Relaxed structures: Ge0.875Sn0.125/Si0.03125Ge0.96875 on Ge0.9Sn0.1(001)

Each layer is strained to the substrate's lattice, and an alloy is one quasirandom cell.

Bulk Si0.03125Ge0.96875, strained in its (001) plane (Si0.03125Ge0.96875), relaxed in r2SCAN+rVV10:
{"group": "P-4m2", "cell": {"a": 8.116, "c": 11.148}, "sites": [["Ge", "1b", 0.5, 0.5, 0], ["Ge", "1c", 0.5, 0.5, 0.5], ["Ge", "1d", 0, 0, 0.5], ["Ge", "2g", 0, 0.5, 0], ["Ge", "2g", 0, 0.5, 0.5001], ["Ge", "4j", 0, 0.2465, 0.8771], ["Ge", "4j", 0, 0.25, 0.375], ["Ge", "4k", 0.2495, 0.5, 0.6256], ["Ge", "4k", 0.2499, 0.5, 0.125], ["Ge", "8l", 0.2495, 0.2495, 0.2494], ["Si", "1a", 0, 0, 0]]}

A superlattice of the two layers (89 Ge, 2 Si and 5 Sn atoms), relaxed in r2SCAN:
96
Lattice="8.1162 0 0 0 8.1162 0 0 0 34.0824" pbc="T T T"
Ge 4.075 4.056 0.74
Ge 8.1 4.085 0.723
Ge 8.112 8.082 0.744
Ge 4.067 8.113 0.773
Ge 2.017 4.081 2.096
Ge 6.101 4.069 2.169
Ge 2.017 8.086 2.151
Ge 6.105 8.098 2.177
Ge 1.946 2.052 3.453
Ge 6.178 2.027 3.551
Ge 2.042 6.054 3.573
Ge 6.08 6.081 3.618
Ge 0.054 2.048 4.983
Sn 4.015 2.042 4.995
Ge 0.025 6.065 4.984
Ge 4.038 6.058 5.042
Ge 0.106 8.106 6.349
Ge 0.027 4.067 6.436
Ge 3.939 8.037 6.468
Ge 4.045 4.118 6.555
Sn 6.116 0.054 7.854
Ge 6.129 4.026 7.866
Ge 2 4.089 7.943
Ge 1.986 8.079 7.933
Ge 1.948 2.028 9.302
Ge 6.184 2.128 9.378
Ge 2.009 6.083 9.421
Sn 6.089 6.012 9.511
Ge 0.029 2.053 10.842
Sn 4.044 2.052 10.854
Ge 0.108 6.075 10.94
Ge 3.939 6.068 10.965
Ge 0.023 0.006 12.277
Ge 0.049 4.061 12.314
Ge 4.01 4.121 12.438
Ge 4.036 8.055 12.385
Ge 6.13 4.092 13.728
Ge 6.122 8.085 13.714
Ge 1.984 4.064 13.821
Ge 1.993 8.114 13.761
Ge 6.18 2.024 15.078
Ge 1.934 2.014 15.154
Ge 1.996 6.106 15.212
Ge 6.119 6.095 15.189
Sn 4.077 2.026 16.596
Ge 8.096 1.994 16.615
Ge 4.063 6.095 16.586
Ge 8.11 6.122 16.646
Si 8.104 0.002 18.018
Ge 8.108 4.056 18.009
Ge 4.063 4.153 18.075
Ge 4.066 8.026 18.083
Ge 2.013 4.075 19.435
Ge 6.101 4.08 19.448
Ge 1.985 8.1 19.414
Ge 6.128 8.096 19.432
Ge 2.027 2.026 20.814
Ge 6.087 2.027 20.821
Ge 1.998 6.091 20.848
Ge 6.116 6.091 20.863
Ge 0 2.03 22.227
Ge 4.056 2.026 22.224
Ge 4.054 6.091 22.225
Ge 0.002 6.087 22.277
Ge 0.001 0.01 23.647
Ge 4.056 0 23.633
Ge 0.001 4.048 23.648
Ge 4.056 4.058 23.634
Ge 2.031 0.004 25.04
Ge 6.084 0.003 25.038
Ge 2.027 4.054 25.046
Ge 6.088 4.054 25.045
Ge 2.027 2.025 26.445
Ge 6.089 2.025 26.447
Ge 2.025 6.09 26.441
Ge 6.091 6.091 26.443
Ge 4.057 2.029 27.835
Ge 4.057 6.086 27.836
Ge 0.001 2.001 27.859
Ge 0.001 6.114 27.86
Si 0.003 0 29.232
Ge 4.056 0.003 29.229
Ge 0.002 4.056 29.239
Ge 4.057 4.054 29.235
Ge 2.003 0.001 30.611
Ge 6.114 0.003 30.597
Ge 2.032 4.053 30.64
Ge 6.085 4.053 30.633
Ge 2.024 2.02 32.039
Ge 6.094 2.017 32.026
Ge 2.034 6.093 32.023
Ge 6.083 6.097 32.005
Ge 4.066 2.015 33.432
Ge 8.111 2.021 33.447
Ge 4.069 6.097 33.429
Ge 8.107 6.089 33.394
